Relaxed crystal structures

Sr2Au (Pnnm), relaxed in r2SCAN:
{"group": "Pnnm", "cell": {"a": 7.273, "b": 7.548, "c": 4.551}, "sites": [["Sr", "4g", 0.2673, 0.3262, 0], ["Au", "2a", 0, 0, 0]]}

CdBi2 (Pnnm), relaxed in r2SCAN:
{"group": "Pnnm", "cell": {"a": 7.274, "b": 7.558, "c": 3.401}, "sites": [["Cd", "2a", 0, 0, 0], ["Bi", "4g", 0.1547, 0.3647, 0]]}
